Relaxed crystal structures

YNi5Ge3 (Pnma), relaxed in r2SCAN:
{"group": "Pnma", "cell": {"a": 18.941, "b": 3.833, "c": 6.782}, "sites": [["Y", "4c", 0.1449, 0.25, 0.1213], ["Ni", "4c", 0.0134, 0.25, 0.3837], ["Ni", "4c", 0.1124, 0.25, 0.6433], ["Ni", "4c", 0.2922, 0.25, 0.9269], ["Ni", "4c", 0.3002, 0.25, 0.311], ["Ni", "4c", 0.4955, 0.25, 0.6346], ["Ge", "4c", 0.2364, 0.25, 0.618], ["Ge", "4c", 0.4136, 0.25, 0.9103], ["Ge", "4c", 0.4251, 0.25, 0.3506]]}

HfNi3Ge2 (C2/m), relaxed in r2SCAN:
{"group": "C2/m", "cell": {"a": 15.321, "b": 3.717, "c": 9.11, "beta": 108.39}, "sites": [["Hf", "2a", 0, 0, 0], ["Hf", "4i", 0.1534, 0, 0.6952], ["Ni", "2d", 0, 0.5, 0.5], ["Ni", "4i", 0.0398, 0, 0.3389], ["Ni", "4i", 0.2142, 0, 0.3931], ["Ni", "4i", 0.3156, 0, 0.0276], ["Ni", "4i", 0.3866, 0, 0.8094], ["Ge", "4i", 0.1987, 0, 0.1352], ["Ge", "4i", 0.3615, 0, 0.5436], ["Ge", "4i", 0.4579, 0, 0.2116]]}

ZrNi3Ge2 (C2/m), relaxed in r2SCAN:
{"group": "C2/m", "cell": {"a": 15.315, "b": 3.742, "c": 9.153, "beta": 108.25}, "sites": [["Zr", "2a", 0, 0, 0], ["Zr", "4i", 0.1532, 0, 0.6961], ["Ni", "2d", 0, 0.5, 0.5], ["Ni", "4i", 0.0407, 0, 0.342], ["Ni", "4i", 0.2136, 0, 0.3925], ["Ni", "4i", 0.3169, 0, 0.0275], ["Ni", "4i", 0.3836, 0, 0.8057], ["Ge", "4i", 0.199, 0, 0.1344], ["Ge", "4i", 0.3609, 0, 0.543], ["Ge", "4i", 0.46, 0, 0.2126]]}

ZrNi3Ge2 (Pnma), relaxed in r2SCAN:
{"group": "Pnma", "cell": {"a": 6.726, "b": 3.281, "c": 15.21}, "sites": [["Zr", "4c", 0.934, 0.25, 0.1792], ["Ni", "4c", 0.6191, 0.75, 0.1918], ["Ni", "4c", 0.1128, 0.75, 0.0394], ["Ni", "4c", 0.4556, 0.25, 0.0773], ["Ge", "4c", 0.283, 0.75, 0.1737], ["Ge", "4c", 0.7396, 0.75, 0.0505]]}

TbNi6Ge4 (P-6m2), relaxed in r2SCAN:
{"group": "P-6m2", "cell": {"a": 6.75, "c": 3.752}, "sites": [["Tb", "1a", 0, 0, 0], ["Ni", "3j", 0.5369, 0.4631, 0], ["Ni", "3k", 0.2057, 0.7943, 0.5], ["Ge", "1c", "1/3", "2/3", 0], ["Ge", "3k", 0.8078, 0.1922, 0.5]]}

TbNi6Ge4 (R-3m), relaxed in r2SCAN:
{"group": "R-3m", "cell": {"a": 5.09, "c": 19.536}, "sites": [["Tb", "3a", 0, 0, 0], ["Ni", "18h", 0.4967, 0.5033, 0.1], ["Ge", "6c", 0, 0, 0.3314], ["Ge", "6c", 0, 0, 0.1384]]}

ScNi6Ge4 (R-3m), relaxed in r2SCAN:
{"group": "R-3m", "cell": {"a": 5.019, "c": 19.241}, "sites": [["Sc", "3a", 0, 0, 0], ["Ni", "18h", 0.4972, 0.5028, 0.1007], ["Ge", "6c", 0, 0, 0.3317], ["Ge", "6c", 0, 0, 0.1346]]}
